Relaxed point defects in SiSeTe3MgLi2 (Pna21)

Each is one defect in a periodic cell, named by the atoms that it adds and removes. Nearby atoms may have rearranged, and its site needn't be the most stable one. Unless it was free, the lattice is the bulk crystal's, which may come from another functional.

Se in place of one Mg atom (Li16Mg7Se9Si8Te24, charge +3, atomic moments summing to 0.6 μB), loosely relaxed in r2SCAN:
64
Lattice="0 7.1243 -9.3496 0 -7.1243 -9.3496 -14.1514 0 0" pbc="T T T"
Li -7.046 -0.362 -17.831
Si -13.289 0.97 -16.642
Te -12.727 -1.46 -16.437
Se -1.278 1.718 -16.35
Te -11.964 2.064 -14.797
Te -4.927 1.601 -14.467
Li -2.351 0.533 -14.382
Te -2.055 -2.174 -13.953
Te -9.078 -1.419 -14.026
Mg -11.798 -0.609 -13.897
Mg -4.762 -2.832 -13.821
Li -13.998 -3.702 -13.3
Li -14.016 3.205 -13.237
Li -6.909 0.357 -13.019
Te -8.741 2.18 -11.984
Si -8.193 -2.305 -11.884
Se -13.012 -1.746 -11.94
Si -1.071 -1.103 -11.892
Te -1.514 1.377 -11.85
Si -8.13 4.623 -11.852
Se -5.986 -1.772 -11.804
Se -12.88 5.114 -11.789
Se -5.907 5.208 -11.744
Te -8.876 -4.751 -11.511
Te -0.817 -5.719 -11.189
Li -4.717 -2.81 -9.842
Te -2.09 -1.989 -9.76
Te -9.291 -1.266 -9.843
Li -12.105 -0.847 -9.782
Li -4.761 4.114 -9.764
Te -12.614 -5.357 -9.687
Te -2.114 5.07 -9.678
Te -9.12 5.476 -9.692
Li -11.771 6.091 -9.715
Te -5.084 -5.614 -9.461
Te -5.111 1.415 -9.258
Te -12.091 1.928 -9.316
Mg -9.386 2.692 -9.289
Mg -2.365 0.757 -9.239
Se -9.225 -4.053 -9.002
Mg -2.509 -6.52 -8.933
Li -0.061 3.726 -8.444
Li -7.174 -0.306 -8.26
Li -0.678 -2.927 -7.575
Si -5.8 -4.587 -7.272
Se -8.047 -5.275 -7.169
Si -13.011 0.99 -7.174
Se -1.055 1.707 -7.215
Se -8.224 1.8 -7.176
Si -6.019 2.464 -7.158
Te -5.386 -2.139 -7.139
Te -12.545 -1.488 -7.05
Te -5.503 4.922 -7.104
Li -9.687 3.235 -5.758
Li -2.512 0.758 -5.441
Li -9.344 -4.003 -5.268
Te -5.093 1.558 -4.967
Te -12.007 1.923 -5.043
Te -8.939 -1.305 -4.561
Mg -4.646 -2.775 -4.457
Te -1.965 -1.772 -4.488
Mg -11.693 -0.814 -4.431
Li -6.902 0.296 -3.302
Si -0.847 -1.196 -2.314

Se in place of one Mg atom (Li16Mg7Se9Si8Te24, charge +1, atomic moments summing to 0.6 μB), loosely relaxed in r2SCAN:
64
Lattice="0 7.1243 -9.3496 0 -7.1243 -9.3496 -14.1514 0 0" pbc="T T T"
Li -7.149 -0.369 -17.755
Si -13.236 1.018 -16.619
Te -12.676 -1.428 -16.469
Se -8.091 1.718 -16.392
Se -1.268 1.693 -16.388
Te -12.026 2.037 -14.633
Li -9.404 3.086 -14.61
Li -2.309 0.596 -14.37
Te -4.865 1.597 -14.349
Te -9.065 -1.416 -14.093
Te -2.033 -2.132 -13.981
Mg -11.795 -0.664 -13.892
Mg -4.735 -2.855 -13.836
Li -14.013 -3.762 -13.232
Li -14.06 3.243 -13.161
Li -6.899 0.336 -13.026
Te -8.685 2.198 -11.957
Si -8.224 -2.329 -11.941
Se -13.034 -1.763 -11.908
Si -1.095 -1.119 -11.872
Se -5.994 -1.829 -11.834
Te -1.523 1.357 -11.767
Si -8.148 4.652 -11.847
Se -12.945 5.231 -11.805
Se -5.929 5.267 -11.75
Te -8.924 -4.758 -11.607
Te -9.275 -1.2 -9.945
Li -4.828 -2.906 -9.803
Te -2.137 -2.043 -9.763
Li -12.028 -0.806 -9.787
Li -4.747 4.152 -9.783
Li -11.818 6.346 -9.771
Te -2.106 5.082 -9.73
Te -9.187 5.461 -9.692
Te -12.484 -5.141 -9.476
Te -5.103 -5.691 -9.321
Te -5.081 1.413 -9.264
Te -12.159 1.978 -9.314
Mg -9.432 2.678 -9.288
Mg -2.444 -6.466 -9.066
Mg -2.365 0.69 -9.143
Se -8.802 -3.898 -9.041
Li -7.178 -0.329 -8.36
Li -0.093 3.759 -8.39
Li -0.274 -3.277 -8.148
Si -13.047 1.009 -7.177
Se -8.205 1.773 -7.194
Si -5.997 2.435 -7.158
Si -5.888 -4.693 -7.138
Te -5.501 -2.214 -7.116
Te -12.585 -1.459 -7.075
Se -1.095 1.707 -7.136
Te -5.505 4.895 -7.116
Li -9.592 3.161 -5.657
Li -2.299 0.843 -5.054
Te -11.994 1.945 -5.075
Te -5.034 1.524 -4.986
Te -1.975 -1.909 -4.581
Te -8.977 -1.297 -4.556
Mg -4.665 -2.751 -4.465
Mg -11.733 -0.798 -4.461
Li -6.943 0.41 -3.276
Si -0.958 -1.133 -2.428
Te -1.158 1.388 -2.149

Se in place of one Mg atom (Li16Mg7Se9Si8Te24, charge -1, atomic moments summing to 0.6 μB), loosely relaxed in r2SCAN:
64
Lattice="0 7.1243 -9.3496 0 -7.1243 -9.3496 -14.1514 0 0" pbc="T T T"
Li -7.3 -0.242 -17.598
Te -12.664 -1.306 -16.517
Si -13.044 1.198 -16.525
Se -7.986 1.764 -16.093
Li -2.11 0.66 -14.468
Te -11.96 2.02 -14.372
Te -9.153 -1.534 -14.286
Te -4.71 1.492 -14.202
Te -1.953 -2.113 -14.016
Mg -4.656 -2.917 -13.869
Mg -11.8 -0.736 -13.908
Li -7.324 0.589 -13.772
Li -14.006 -3.854 -13.059
Li -13.924 3.279 -12.91
Si -8.17 -2.5 -12.207
Se -6 -1.843 -11.98
Te -8.777 -4.854 -11.87
Se -13.01 -1.769 -11.862
Si -1.085 -1.13 -11.855
Te -1.472 1.354 -11.76
Te -8.636 2.126 -11.815
Si -8.163 4.564 -11.833
Te -9.238 -1.147 -10.266
Li -5.916 -3.131 -9.774
Te -2.221 -2.066 -9.827
Li -4.78 4.183 -9.76
Li -12.023 -0.782 -9.739
Te -2.137 5.151 -9.689
Te -9.199 5.441 -9.705
Li -11.725 6.65 -9.739
Te -5.088 1.414 -9.352
Te -12.129 2 -9.29
Mg -2.412 0.662 -9.178
Mg -9.381 2.672 -9.184
Mg -2.366 -6.342 -9.124
Te -5.098 -5.753 -9.146
Te -11.865 -4.884 -9.089
Li -0.089 -3.347 -8.574
Se -8.393 -2.796 -8.576
Li -0.099 3.816 -8.378
Si -13.073 1.043 -7.172
Se -1.13 1.696 -7.167
Si -5.968 2.331 -7.208
Se -1.113 -5.279 -7.144
Te -12.66 -1.443 -7.075
Se -8.189 1.683 -7.13
Te -5.572 4.82 -7.115
Te -5.281 -2.264 -6.993
Si -5.814 -4.761 -6.934
Li -7.731 -0.876 -6.948
Li -10.036 -3.695 -6.685
Li -9.337 2.792 -5.169
Li -2.252 0.677 -5.084
Te -4.925 1.449 -5.064
Te -12.012 1.966 -5.082
Te -1.907 -2.079 -4.543
Te -9.121 -1.467 -4.549
Mg -11.821 -0.751 -4.441
Mg -4.599 -2.879 -4.332
Li -7.002 0.397 -3.524
Se -5.973 -1.838 -2.431
Si -1.036 -1.065 -2.42
Te -1.485 1.406 -2.383
Se -12.971 -1.698 -2.347

Se in place of one Si atom (Li16Mg8Se9Si7Te24, charge +2), loosely relaxed in r2SCAN:
64
Lattice="0 7.1243 -9.3496 0 -7.1243 -9.3496 -14.1514 0 0" pbc="T T T"
Li -7.146 -0.316 -17.854
Se -13.077 1.392 -16.4
Te -12.493 -1.127 -16.273
Li -2.309 0.714 -14.543
Te -4.95 1.569 -14.508
Te -9.071 -1.713 -14.146
Te -1.965 -2.065 -14.044
Mg -4.649 -2.912 -13.886
Mg -11.577 -0.738 -13.547
Li -6.935 -0.016 -13.494
Te -11.087 2.049 -13.176
Li -14.13 -3.866 -12.972
Si -8.177 -2.557 -11.958
Te -1.425 1.438 -11.969
Se -5.984 -1.87 -11.923
Si -1.087 -1.056 -11.901
Te -8.668 2.075 -11.853
Si -8.238 4.695 -11.924
Se -6.018 5.203 -11.862
Te -8.706 -5.019 -11.791
Se -13.053 -1.789 -11.72
Li -13.277 2.919 -11.606
Li -4.839 -2.882 -9.879
Te -9.256 -1.536 -9.896
Te -2.267 -1.867 -9.831
Li -11.898 -0.528 -9.8
Li -4.778 4.303 -9.775
Te -9.232 5.49 -9.761
Li -11.866 6.425 -9.793
Te -2.098 5.093 -9.7
Te -5.243 1.538 -9.456
Te -5.107 -5.641 -9.413
Te -12.177 -5.025 -9.386
Mg -2.472 0.903 -9.364
Mg -2.436 -6.426 -9.259
Mg -9.411 -4.251 -9.207
Te -12.211 2.311 -9.109
Mg -9.462 2.793 -9.074
Li -0.209 -3.11 -8.581
Li -7.213 -0.338 -8.479
Li -0.312 4.051 -7.841
Si -5.988 -4.659 -7.275
Se -8.199 -5.373 -7.246
Se -1.257 -5.219 -7.248
Te -5.581 -2.19 -7.183
Te -12.642 -1.373 -7.197
Si -13.219 1.08 -7.15
Se -8.232 1.694 -7.156
Se -1.264 1.711 -7.194
Si -6.049 2.447 -7.236
Te -5.588 4.915 -7.115
Li -9.233 -3.952 -5.529
Li -2.35 0.527 -5.189
Te -4.958 1.501 -5.164
Li -9.461 2.656 -5.138
Te -12.166 1.979 -5.049
Te -9.116 -1.389 -4.657
Mg -4.685 -2.797 -4.572
Te -1.975 -2.174 -4.629
Mg -11.884 -0.781 -4.533
Li -6.904 0.289 -3.643
Si -1.128 -1.139 -2.525
Te -1.645 1.328 -2.503
Se -13.039 -1.665 -2.438

Se in place of one Si atom (Li16Mg8Se9Si7Te24, charge +3, atomic moments summing to 0.6 μB), loosely relaxed in r2SCAN:
64
Lattice="0 7.1243 -9.3496 0 -7.1243 -9.3496 -14.1514 0 0" pbc="T T T"
Li -7.138 -0.29 -17.884
Se -13.078 1.434 -16.421
Te -12.479 -1.083 -16.301
Li -2.292 0.674 -14.592
Te -4.929 1.54 -14.562
Te -9.054 -1.719 -14.18
Te -1.969 -2.098 -14.076
Mg -4.668 -2.921 -13.869
Mg -11.546 -0.727 -13.586
Li -6.968 0.026 -13.497
Te -11.086 2.048 -13.153
Li -14.108 -3.829 -12.988
Si -8.181 -2.545 -11.975
Si -1.086 -1.047 -11.966
Te -1.472 1.468 -11.993
Se -5.991 -1.845 -11.931
Si -8.257 4.689 -11.904
Te -8.692 -5.007 -11.796
Se -13.054 -1.742 -11.757
Te -8.669 2.072 -11.834
Se -6.036 5.204 -11.815
Li -13.267 2.847 -11.544
Li -4.851 -2.824 -9.89
Te -2.255 -1.848 -9.89
Te -9.261 -1.522 -9.913
Li -11.898 -0.467 -9.826
Li -4.773 4.288 -9.763
Li -11.864 6.429 -9.798
Te -9.243 5.501 -9.747
Te -2.084 5.095 -9.603
Te -5.108 -5.59 -9.47
Te -12.202 -5.011 -9.424
Mg -2.478 0.92 -9.361
Te -5.242 1.523 -9.447
Mg -2.46 -6.405 -9.261
Mg -9.429 -4.235 -9.224
Te -12.201 2.375 -9.04
Mg -9.443 2.807 -9.049
Li -0.196 -3.07 -8.597
Li -7.233 -0.342 -8.464
Li -0.29 4.065 -7.747
Se -8.181 -5.343 -7.265
Se -1.267 -5.187 -7.263
Si -5.974 -4.645 -7.31
Te -5.529 -2.177 -7.15
Te -12.627 -1.368 -7.214
Se -1.246 1.696 -7.206
Si -6.048 2.425 -7.226
Si -13.194 1.077 -7.126
Se -8.226 1.678 -7.139
Te -5.583 4.897 -7.105
Li -9.251 -3.974 -5.521
Li -2.361 0.532 -5.296
Te -4.944 1.472 -5.16
Li -9.472 2.647 -5.133
Te -12.168 1.937 -5
Te -9.094 -1.408 -4.658
Mg -4.802 -2.865 -4.511
Te -2.036 -2.256 -4.492
Mg -11.86 -0.82 -4.542
Li -6.914 0.284 -3.63
Te -1.668 1.23 -2.586
Se -13.014 -1.736 -2.436
Si -1.078 -1.208 -2.414

Se in place of one Si atom (Li16Mg8Se9Si7Te24, charge +1, atomic moments summing to 0.6 μB), loosely relaxed in r2SCAN:
64
Lattice="0 7.1243 -9.3496 0 -7.1243 -9.3496 -14.1514 0 0" pbc="T T T"
Li -7.165 -0.31 -17.86
Se -13.167 1.2 -16.461
Te -12.348 -1.387 -16.328
Li -2.343 0.756 -14.556
Te -5.008 1.551 -14.498
Te -9.042 -1.715 -14.109
Te -1.954 -2.039 -14.05
Mg -4.634 -2.878 -13.891
Mg -11.608 -0.763 -13.684
Li -6.997 0.045 -13.398
Te -11.149 2.047 -13.354
Li -14.102 -3.851 -12.967
Si -8.122 -2.561 -11.942
Se -5.936 -1.845 -11.908
Si -1.077 -1.042 -11.903
Te -1.465 1.447 -11.945
Te -8.775 2.09 -11.889
Si -8.269 4.685 -11.933
Se -6.036 5.166 -11.868
Te -8.632 -5.021 -11.805
Se -13.037 -1.756 -11.775
Li -13.284 2.931 -11.719
Li -4.796 -2.878 -9.869
Te -9.206 -1.556 -9.881
Te -2.207 -1.885 -9.816
Li -11.861 -0.608 -9.814
Li -4.759 4.308 -9.772
Te -9.254 5.501 -9.774
Li -11.899 6.516 -9.73
Te -2.108 5.171 -9.634
Te -5.13 -5.636 -9.423
Te -12.186 -4.956 -9.354
Te -5.214 1.532 -9.439
Mg -2.449 0.875 -9.335
Mg -2.428 -6.314 -9.185
Mg -9.449 -4.279 -9.237
Te -12.209 2.163 -9.214
Mg -9.51 2.81 -9.085
Li -0.207 -3.179 -8.467
Li -7.2 -0.33 -8.449
Li -0.255 4.04 -7.873
Se -8.211 -5.365 -7.264
Si -6.004 -4.666 -7.283
Se -1.393 -5.091 -7.179
Te -5.563 -2.196 -7.176
Te -12.64 -1.381 -7.179
Si -13.188 1.067 -7.165
Se -8.231 1.722 -7.174
Se -1.235 1.708 -7.185
Si -6.04 2.457 -7.237
Te -5.589 4.925 -7.122
Li -9.245 -3.926 -5.572
Li -2.327 0.533 -5.17
Te -4.946 1.523 -5.159
Te -12.148 1.968 -5.057
Li -9.45 2.66 -5.117
Te -9.124 -1.373 -4.66
Mg -4.678 -2.828 -4.565
Te -1.971 -2.163 -4.565
Mg -11.902 -0.788 -4.515
Li -6.877 0.269 -3.645
Si -1.136 -1.101 -2.467
Te -1.65 1.366 -2.484
Se -13.046 -1.635 -2.389

Te in place of one Li atom (Li15Mg8Se8Si8Te25, charge +1), loosely relaxed in r2SCAN:
64
Lattice="0 7.1243 -9.3496 0 -7.1243 -9.3496 -14.1514 0 0" pbc="T T T"
Se -8.119 1.199 -16.827
Si -12.948 1.169 -16.56
Te -12.578 -1.298 -16.419
Li -2.241 0.657 -14.507
Te -4.933 1.433 -14.451
Te -11.766 2.092 -14.473
Te -9.005 -1.604 -14.061
Te -1.934 -2.083 -14.015
Mg -4.649 -2.79 -13.862
Mg -11.623 -0.724 -13.835
Li -14.06 3.326 -13.255
Li -7.066 0.302 -13.053
Li -14.03 -3.817 -12.951
Si -8.142 -2.532 -11.906
Se -5.955 -1.799 -11.855
Si -1.053 -1.027 -11.913
Te -1.52 1.437 -11.864
Te -8.569 -5.015 -11.769
Se -12.988 -1.652 -11.845
Te -8.728 2.137 -11.662
Si -8.316 4.582 -11.682
Se -6.075 5.224 -11.656
Li -4.769 -2.688 -9.828
Te -2.07 -1.948 -9.778
Te -9.25 -1.612 -9.844
Li -11.865 -0.595 -9.808
Li -11.955 6.435 -9.829
Li -4.768 4.06 -9.746
Te -2.204 5.151 -9.662
Te -9.335 5.517 -9.619
Te -4.855 -5.462 -9.351
Te -12.145 -5.015 -9.383
Te -12.195 2.142 -9.274
Mg -2.289 0.793 -9.207
Te -5.051 1.336 -9.227
Mg -2.201 -6.352 -9.086
Mg -9.43 -4.343 -9.13
Mg -9.464 2.769 -9.052
Li -6.842 6.559 -9.013
Li -7.278 -0.213 -8.599
Li -0.054 -3.217 -8.417
Li -0.139 3.91 -8.287
Si -6.065 -4.964 -7.226
Si -13.09 1.141 -7.167
Se -0.997 -5.266 -7.069
Te -12.613 -1.329 -7.119
Se -8.181 1.685 -7.101
Se -1.147 1.78 -7.132
Si -5.988 2.39 -7.126
Te -5.568 4.866 -7.133
Te -6.341 -2.439 -6.808
Te -9.099 -3.537 -5.946
Li -2.301 0.648 -5.165
Li -9.341 2.738 -5.086
Te -4.894 1.571 -5.006
Te -12.06 2.054 -5.044
Te -2.197 -2.117 -4.6
Mg -12.044 -0.675 -4.466
Mg -4.888 -2.946 -4.366
Te -9.265 -1.235 -4.335
Li -6.238 0.692 -2.755
Se -13.189 -1.782 -2.48
Si -1.244 -1.115 -2.48
Te -1.613 1.367 -2.434

Te in place of one Li atom (Li15Mg8Se8Si8Te25, charge -1), loosely relaxed in r2SCAN:
64
Lattice="0 7.1243 -9.3496 0 -7.1243 -9.3496 -14.1514 0 0" pbc="T T T"
Li -7.015 -0.389 -17.995
Te -12.649 -1.361 -16.525
Si -13.06 1.125 -16.499
Li -2.253 0.746 -14.485
Te -4.911 1.516 -14.527
Te -12.028 1.976 -14.408
Te -1.988 -2.047 -14.054
Te -9.106 -1.513 -14.076
Mg -4.717 -2.747 -13.914
Mg -11.792 -0.727 -13.908
Li -7.163 0.459 -13.31
Li -14.078 -3.832 -13.088
Li -14.088 3.235 -13.139
Si -8.165 -2.296 -11.882
Se -13.023 -1.761 -11.885
Se -5.957 -1.645 -11.945
Si -1.07 -1.075 -11.922
Te -8.827 2.24 -11.855
Te -1.551 1.385 -11.794
Se -6.043 5.213 -11.815
Si -8.291 4.65 -11.674
Te -8.675 -4.712 -11.57
Li -4.764 -2.95 -10.11
Te -2.14 -2.018 -9.854
Li -4.804 4.049 -9.86
Te -9.173 -1.209 -9.84
Li -11.9 -0.683 -9.848
Li -11.796 6.461 -9.823
Te -2.183 5.044 -9.744
Te -4.917 -5.746 -9.509
Te -9.233 5.402 -9.483
Te -12.05 -5.001 -9.251
Te -5.172 1.341 -9.258
Te -12.192 2.062 -9.307
Mg -2.262 -6.464 -9.194
Mg -2.452 0.718 -9.202
Mg -9.396 2.563 -9.153
Mg -9.503 -3.817 -8.816
Li -0.119 -3.317 -8.476
Li -0.149 3.823 -8.34
Li -7.62 -0.909 -7.486
Se -7.976 -5.406 -7.412
Si -5.787 -4.734 -7.382
Te -5.176 -2.286 -7.406
Se -1.13 -5.35 -7.192
Si -13.12 1.063 -7.212
Se -1.186 1.699 -7.169
Te -5.552 4.834 -7.189
Te -12.651 -1.407 -7.139
Si -6.031 2.357 -7.141
Se -8.231 1.705 -7.01
Te -8.746 -3.011 -5.935
Li -2.343 0.635 -5.126
Te -12.093 1.993 -5.097
Te -4.96 1.586 -4.972
Li -9.366 2.81 -4.979
Mg -4.961 -2.846 -4.628
Te -2.14 -2.123 -4.617
Mg -11.996 -0.752 -4.502
Te -9.218 -0.888 -4.101
Li -6.748 0.564 -3.091
Se -13.098 -1.833 -2.471
Si -1.153 -1.176 -2.517
Te -1.49 1.314 -2.466

Te in place of one Li atom (Li15Mg8Se8Si8Te25, charge -2, atomic moments summing to 0.5 μB), relaxed in r2SCAN:
64
Lattice="0 7.1243 -9.3496 0 -7.1243 -9.3496 -14.1514 0 0" pbc="T T T"
Li -6.973 -0.408 -18.083
Te -12.672 -1.382 -16.53
Si -13.084 1.107 -16.501
Li -2.265 0.743 -14.493
Te -4.907 1.5 -14.54
Te -12.052 1.963 -14.4
Te -1.985 -2.052 -14.052
Te -9.101 -1.514 -14.083
Mg -4.729 -2.746 -13.906
Mg -11.769 -0.741 -13.921
Li -7.143 0.43 -13.296
Li -14.076 -3.814 -13.082
Li -14.088 3.261 -13.143
Si -8.177 -2.309 -11.862
Se -13.012 -1.746 -11.882
Se -5.954 -1.638 -11.943
Si -1.062 -1.07 -11.916
Te -1.543 1.394 -11.798
Te -8.804 2.156 -11.832
Se -6.027 5.205 -11.823
Si -8.302 4.618 -11.719
Te -8.689 -4.761 -11.596
Li -4.759 -2.897 -10.08
Li -4.798 4.088 -9.856
Te -2.116 -2.001 -9.825
Te -9.199 -1.256 -9.788
Li -11.883 -0.692 -9.825
Li -11.746 6.45 -9.824
Te -2.171 5.072 -9.745
Te -4.909 -5.704 -9.559
Te -9.208 5.374 -9.481
Te -5.152 1.382 -9.295
Te -12.199 2.057 -9.305
Mg -2.285 -6.435 -9.227
Te -12.063 -5.026 -9.249
Mg -2.457 0.728 -9.207
Mg -9.387 2.557 -9.152
Mg -9.461 -3.887 -8.772
Li -0.101 -3.32 -8.463
Li -0.151 3.816 -8.368
Se -7.981 -5.561 -7.438
Si -5.846 -4.763 -7.397
Te -5.222 -2.281 -7.393
Li -7.673 -0.911 -7.438
Se -1.153 -5.352 -7.214
Si -13.146 1.068 -7.205
Se -1.21 1.72 -7.171
Si -6.015 2.375 -7.154
Te -5.544 4.867 -7.182
Te -12.666 -1.397 -7.111
Se -8.215 1.708 -7.012
Te -8.82 -2.954 -5.939
Li -2.36 0.638 -5.131
Te -12.108 2.024 -5.104
Te -4.957 1.59 -4.973
Li -9.351 2.813 -4.981
Mg -4.966 -2.858 -4.636
Te -2.141 -2.12 -4.626
Mg -11.953 -0.723 -4.491
Te -9.236 -0.766 -4.045
Li -6.714 0.562 -3.031
Se -13.082 -1.817 -2.473
Si -1.137 -1.16 -2.529
Te -1.48 1.334 -2.486

Te in place of one Mg atom (Li16Mg7Se8Si8Te25, charge +4), loosely relaxed in r2SCAN:
64
Lattice="0 7.1243 -9.3496 0 -7.1243 -9.3496 -14.1514 0 0" pbc="T T T"
Li -7.022 -0.307 -17.877
Si -13.352 0.879 -16.709
Te -12.749 -1.532 -16.429
Se -1.319 1.666 -16.415
Te -12.004 2.048 -14.924
Te -4.964 1.565 -14.514
Li -9.353 2.929 -14.451
Li -2.338 0.55 -14.385
Te -9.052 -1.339 -13.964
Te -2.056 -2.14 -13.949
Mg -11.808 -0.594 -13.926
Mg -4.773 -2.692 -13.792
Li -13.98 -3.667 -13.404
Li -14.04 3.156 -13.307
Li -6.914 0.446 -12.939
Se -12.991 -1.746 -11.972
Si -1.05 -1.09 -11.897
Se -12.922 5.032 -11.852
Si -8.151 -2.218 -11.833
Te -1.499 1.388 -11.846
Te -8.765 2.16 -11.815
Si -8.138 4.618 -11.832
Se -5.919 5.206 -11.767
Se -5.965 -1.652 -11.727
Te -8.752 -4.692 -11.52
Te -12.715 -5.545 -9.801
Li -4.638 -2.772 -9.85
Li -12.17 -0.803 -9.817
Li -4.778 4.133 -9.765
Te -2.027 -1.981 -9.75
Te -9.287 -1.293 -9.691
Te -2.119 5.008 -9.72
Te -9.145 5.615 -9.74
Li -11.853 5.907 -9.732
Te -5.085 -5.565 -9.499
Te -12.017 1.939 -9.285
Mg -2.341 0.764 -9.231
Te -5.091 1.449 -9.199
Mg -9.369 2.854 -9.151
Mg -2.547 -6.587 -8.994
Te -9.58 -4.036 -8.948
Li -0.072 3.664 -8.482
Li -7.118 -0.236 -8.086
Li -0.697 -2.926 -7.494
Si -5.741 -4.53 -7.311
Si -12.963 0.995 -7.158
Se -1.011 1.679 -7.195
Se -8.015 -5.151 -7.136
Te -5.291 -2.106 -7.125
Te -12.495 -1.498 -7.09
Se -8.183 1.902 -7.091
Si -5.966 2.549 -7.111
Te -5.485 5.01 -7.102
Li -9.642 3.253 -5.587
Li -2.509 0.735 -5.445
Te -11.968 1.888 -5.01
Te -5.041 1.679 -4.903
Te -1.989 -1.83 -4.565
Te -8.983 -1.483 -4.623
Mg -4.638 -2.849 -4.44
Mg -11.704 -0.85 -4.434
Li -6.877 0.1 -3.685
Si -0.888 -1.272 -2.383
Te -0.899 1.329 -1.953

Te in place of one Mg atom (Li16Mg7Se8Si8Te25, charge +2), loosely relaxed in r2SCAN:
64
Lattice="0 7.1243 -9.3496 0 -7.1243 -9.3496 -14.1514 0 0" pbc="T T T"
Li -7.102 -0.41 -17.652
Si -13.199 1.064 -16.672
Te -12.682 -1.378 -16.492
Se -8.004 1.612 -16.19
Te -11.974 2.097 -14.721
Li -9.322 3.022 -14.501
Li -2.232 0.524 -14.424
Te -4.733 1.62 -14.309
Te -9.084 -1.383 -14.127
Te -2.043 -2.203 -13.965
Mg -11.795 -0.603 -13.914
Mg -4.765 -2.864 -13.824
Li -14.074 3.248 -13.251
Li -13.986 -3.719 -13.225
Li -6.859 0.361 -13.079
Si -8.247 -2.341 -11.999
Se -13.025 -1.719 -11.938
Si -1.092 -1.11 -11.896
Te -8.659 2.166 -11.895
Te -8.923 -4.793 -11.849
Se -6.029 -1.826 -11.836
Te -1.518 1.37 -11.83
Si -8.11 4.625 -11.844
Se -12.878 5.153 -11.832
Se -5.898 5.257 -11.753
Te -0.748 -5.699 -11.163
Te -9.345 -1.3 -9.95
Li -4.842 -2.899 -9.809
Te -2.163 -2.019 -9.792
Li -12.09 -0.729 -9.831
Li -4.763 4.072 -9.811
Li -11.74 6.18 -9.779
Te -12.451 -5.228 -9.691
Te -2.114 5.105 -9.722
Te -9.111 5.498 -9.693
Te -5.114 -5.698 -9.302
Te -5.158 1.357 -9.258
Te -12.15 2.033 -9.342
Mg -2.426 0.723 -9.246
Mg -9.421 2.73 -9.247
Te -9.034 -4.123 -9.058
Mg -2.471 -6.469 -8.96
Li -0.089 3.79 -8.414
Li -7.283 -0.367 -8.27
Li -0.723 -2.87 -7.6
Se -1.12 1.729 -7.261
Si -13.073 1.026 -7.232
Se -8.243 1.793 -7.151
Si -5.841 -4.722 -7.077
Te -5.509 -2.233 -7.113
Te -12.582 -1.449 -7.136
Si -6.024 2.416 -7.149
Te -5.449 4.858 -7.129
Se -1.208 -5.354 -7.032
Li -9.653 3.163 -5.595
Li -2.445 0.887 -5.343
Te -12.062 1.921 -5.098
Te -5.079 1.512 -4.968
Te -8.961 -1.376 -4.584
Mg -4.63 -2.723 -4.465
Te -1.958 -1.705 -4.523
Mg -11.707 -0.817 -4.509
Li -6.964 0.341 -3.31
Si -0.837 -1.133 -2.342

Te in place of one Mg atom (Li16Mg7Se8Si8Te25, charge +3, atomic moments summing to 0.6 μB), relaxed in r2SCAN:
64
Lattice="0 7.1243 -9.3496 0 -7.1243 -9.3496 -14.1514 0 0" pbc="T T T"
Li -6.99 -0.379 -17.93
Si -13.283 0.965 -16.709
Te -12.715 -1.461 -16.465
Se -8.003 1.679 -16.447
Se -1.266 1.722 -16.397
Te -11.975 2.051 -14.833
Te -4.861 1.552 -14.467
Li -9.3 2.904 -14.508
Li -2.276 0.546 -14.4
Te -9.034 -1.426 -14.032
Te -2.049 -2.16 -13.944
Mg -11.775 -0.626 -13.924
Mg -4.77 -2.725 -13.799
Li -14.003 -3.698 -13.318
Li -14.024 3.169 -13.256
Li -6.88 0.397 -13.016
Se -13.004 -1.734 -11.95
Si -1.062 -1.091 -11.884
Te -8.698 2.145 -11.875
Si -8.133 4.601 -11.862
Si -8.17 -2.22 -11.833
Se -5.964 -1.681 -11.767
Te -1.514 1.389 -11.834
Se -12.917 5.091 -11.847
Se -5.914 5.215 -11.779
Te -8.781 -4.682 -11.436
Te -9.295 -1.099 -9.866
Te -12.629 -5.401 -9.79
Li -4.706 -2.768 -9.813
Li -12.116 -0.744 -9.829
Li -4.774 4.111 -9.789
Li -11.803 6.029 -9.758
Te -2.068 -1.99 -9.748
Te -2.13 5.057 -9.722
Te -9.127 5.524 -9.736
Te -5.061 -5.584 -9.46
Te -12.11 2.02 -9.291
Mg -2.354 0.753 -9.221
Te -5.087 1.42 -9.198
Mg -9.394 2.758 -9.2
Mg -2.496 -6.526 -8.978
Te -9.451 -4.068 -8.832
Li -0.098 3.728 -8.429
Li -7.193 -0.26 -8.22
Li -0.768 -2.85 -7.434
Si -5.792 -4.635 -7.25
Si -13.016 1.012 -7.172
Se -1.069 1.706 -7.187
Te -5.458 -2.175 -7.119
Te -12.555 -1.474 -7.115
Se -8.189 1.858 -7.107
Si -5.98 2.513 -7.117
Te -5.458 4.967 -7.115
Li -9.658 3.189 -5.605
Li -2.517 0.751 -5.414
Te -12.012 1.898 -5.022
Te -5.059 1.647 -4.906
Te -2.003 -1.813 -4.552
Te -8.989 -1.468 -4.635
Mg -4.654 -2.834 -4.463
Mg -11.716 -0.846 -4.482
Li -6.924 0.147 -3.608
Si -0.883 -1.218 -2.378
Te -0.856 1.366 -1.9
